Relaxed surfaces of CuPd2 (P-3m1)

Miller indices refer to the conventional cell with roughly a = 2.7 Å, c = 6.5 Å. A slab's termination, or an adsorbate's site, needn't be the most stable one. Unless it was free, the lattice is the bulk crystal's, which may come from another functional.

A (0001) slab (2 Cu and 4 Pd atoms), relaxed in RPBE:
6
Lattice="2.773 0 0 -1.3865 2.4015 0 0 0 25.213" pbc="T T F"
Pd 1.387 0.801 7.151
Cu 0 0 9.28
Pd 0 1.601 11.423
Pd 1.387 0.801 13.79
Cu 0 0 15.933
Pd 0 1.601 18.062

A (0001) slab with O added as an adsorbate (14 Cu, 1 O and 28 Pd atoms), relaxed in RPBE with the first 21 atoms held:
43
Lattice="-1.3865 7.2045 0 -6.9326 2.4015 0 0 0 25.213" pbc="T T F"
Pd -1.387 0.801 5.901
Pd -5.546 3.202 5.901
Pd -2.773 3.202 5.901
Pd -6.933 5.604 5.901
Pd -4.16 5.604 5.901
Pd -1.387 5.604 5.901
Pd -5.546 8.005 5.901
Cu 0 0 8.03
Cu -4.16 2.402 8.03
Cu -1.387 2.402 8.03
Cu -5.546 4.803 8.03
Cu -2.773 4.803 8.03
Cu -6.933 7.205 8.03
Cu -4.16 7.205 8.03
Pd -2.773 1.601 10.173
Pd -6.933 4.003 10.173
Pd -4.16 4.003 10.173
Pd -1.387 4.003 10.173
Pd -5.546 6.404 10.173
Pd -2.773 6.404 10.173
Pd -6.933 8.806 10.173
Pd -5.545 3.199 12.543
Pd -2.771 3.204 12.543
Pd -6.934 5.6 12.535
Pd -4.163 5.604 12.543
Pd -1.389 5.607 12.535
Pd -5.542 8.005 12.535
Pd -1.387 0.801 12.556
Cu -4.14 2.382 14.67
Cu -1.385 2.405 14.696
Cu -5.572 4.796 14.67
Cu -2.766 4.829 14.67
Cu -6.933 7.205 14.655
Cu -4.163 7.204 14.696
Cu -8.317 9.603 14.696
Pd -4.16 4.003 16.736
Pd -1.389 4.036 16.782
Pd -5.574 6.385 16.782
Pd -6.902 8.791 16.782
Pd -2.819 1.635 16.903
Pd -6.88 4.025 16.903
Pd -2.779 6.347 16.903
O -1.387 0.801 18.042

A (0001) slab with O added as an adsorbate (14 Cu, 1 O and 28 Pd atoms), relaxed in RPBE with the first 21 atoms held:
43
Lattice="-1.3865 7.2045 0 -6.9326 2.4015 0 0 0 25.213" pbc="T T F"
Pd -1.387 0.801 5.901
Pd -5.546 3.202 5.901
Pd -2.773 3.202 5.901
Pd -6.933 5.604 5.901
Pd -4.16 5.604 5.901
Pd -1.387 5.604 5.901
Pd -5.546 8.005 5.901
Cu 0 0 8.03
Cu -4.16 2.402 8.03
Cu -1.387 2.402 8.03
Cu -5.546 4.803 8.03
Cu -2.773 4.803 8.03
Cu -6.933 7.205 8.03
Cu -4.16 7.205 8.03
Pd -2.773 1.601 10.173
Pd -6.933 4.003 10.173
Pd -4.16 4.003 10.173
Pd -1.387 4.003 10.173
Pd -5.546 6.404 10.173
Pd -2.773 6.404 10.173
Pd -6.933 8.806 10.173
Pd -6.935 5.607 12.544
Pd -4.161 5.6 12.544
Pd -5.542 8.005 12.544
Pd -1.383 0.799 12.552
Pd -5.549 3.2 12.552
Pd -2.773 3.202 12.561
Pd -1.387 5.607 12.552
Cu 0 0 14.71
Cu -4.183 2.383 14.69
Cu -1.359 2.39 14.69
Cu -5.569 4.794 14.684
Cu -2.777 4.833 14.69
Cu -6.929 7.229 14.684
Cu -4.14 7.189 14.684
Pd -2.794 1.61 16.789
Pd -4.141 4.016 16.789
Pd -1.384 3.979 16.789
Pd -5.546 6.404 16.78
Pd -6.924 4.066 16.938
Pd -2.832 6.379 16.938
Pd -6.882 8.767 16.938
O 0 0 18.065

A (0001) slab with OH added as an adsorbate (14 Cu, 1 H, 1 O and 28 Pd atoms), relaxed in RPBE with the first 21 atoms held:
44
Lattice="-1.3865 7.2045 0 -6.9326 2.4015 0 0 0 25.213" pbc="T T F"
Pd -1.387 0.801 5.901
Pd -5.546 3.202 5.901
Pd -2.773 3.202 5.901
Pd -6.933 5.604 5.901
Pd -4.16 5.604 5.901
Pd -1.387 5.604 5.901
Pd -5.546 8.005 5.901
Cu 0 0 8.03
Cu -4.16 2.402 8.03
Cu -1.387 2.402 8.03
Cu -5.546 4.803 8.03
Cu -2.773 4.803 8.03
Cu -6.933 7.205 8.03
Cu -4.16 7.205 8.03
Pd -2.773 1.601 10.173
Pd -6.933 4.003 10.173
Pd -4.16 4.003 10.173
Pd -1.387 4.003 10.173
Pd -5.546 6.404 10.173
Pd -2.773 6.404 10.173
Pd -6.933 8.806 10.173
Pd -1.381 0.8 12.542
Pd -5.549 3.198 12.544
Pd -2.783 3.203 12.544
Pd -6.936 5.608 12.531
Pd -4.158 5.607 12.529
Pd -1.385 5.6 12.546
Pd -5.537 8.005 12.548
Cu -4.203 2.384 14.697
Cu -1.395 2.414 14.651
Cu -5.543 4.814 14.654
Cu -2.792 4.83 14.68
Cu -6.909 7.232 14.68
Cu -4.109 7.176 14.692
Cu -1.384 7.176 14.7
Pd -2.792 1.627 16.766
Pd -6.936 4.046 16.759
Pd -4.157 4.026 16.787
Pd -1.376 3.986 16.751
Pd -5.524 6.412 16.777
Pd -2.784 6.433 16.905
Pd -6.916 8.832 16.905
O -1.383 6.228 18.557
H -1.383 7.08 19.031

A (0001) slab with OH added as an adsorbate (14 Cu, 1 H, 1 O and 28 Pd atoms), relaxed in RPBE with the first 21 atoms held:
44
Lattice="-1.3865 7.2045 0 -6.9326 2.4015 0 0 0 25.213" pbc="T T F"
Pd -1.387 0.801 5.901
Pd -5.546 3.202 5.901
Pd -2.773 3.202 5.901
Pd -6.933 5.604 5.901
Pd -4.16 5.604 5.901
Pd -1.387 5.604 5.901
Pd -5.546 8.005 5.901
Cu 0 0 8.03
Cu -4.16 2.402 8.03
Cu -1.387 2.402 8.03
Cu -5.546 4.803 8.03
Cu -2.773 4.803 8.03
Cu -6.933 7.205 8.03
Cu -4.16 7.205 8.03
Pd -2.773 1.601 10.173
Pd -6.933 4.003 10.173
Pd -4.16 4.003 10.173
Pd -1.387 4.003 10.173
Pd -5.546 6.404 10.173
Pd -2.773 6.404 10.173
Pd -6.933 8.806 10.173
Pd -1.387 0.801 12.549
Pd -5.542 3.197 12.548
Pd -2.771 3.208 12.548
Pd -6.934 5.599 12.532
Pd -4.166 5.602 12.548
Pd -1.389 5.607 12.532
Pd -5.542 8.006 12.532
Cu -0.006 0.005 14.69
Cu -4.125 2.369 14.679
Cu -1.388 2.394 14.69
Cu -5.591 4.789 14.679
Cu -2.763 4.849 14.679
Cu -6.933 7.205 14.652
Cu -4.152 7.207 14.69
Pd -4.16 4.003 16.742
Pd -1.381 4.01 16.775
Pd -5.555 6.405 16.775
Pd -6.929 8.797 16.775
Pd -2.827 1.627 16.855
Pd -6.883 4.036 16.855
Pd -2.769 6.344 16.855
O -1.387 0.801 18.328
H -1.387 0.801 19.298
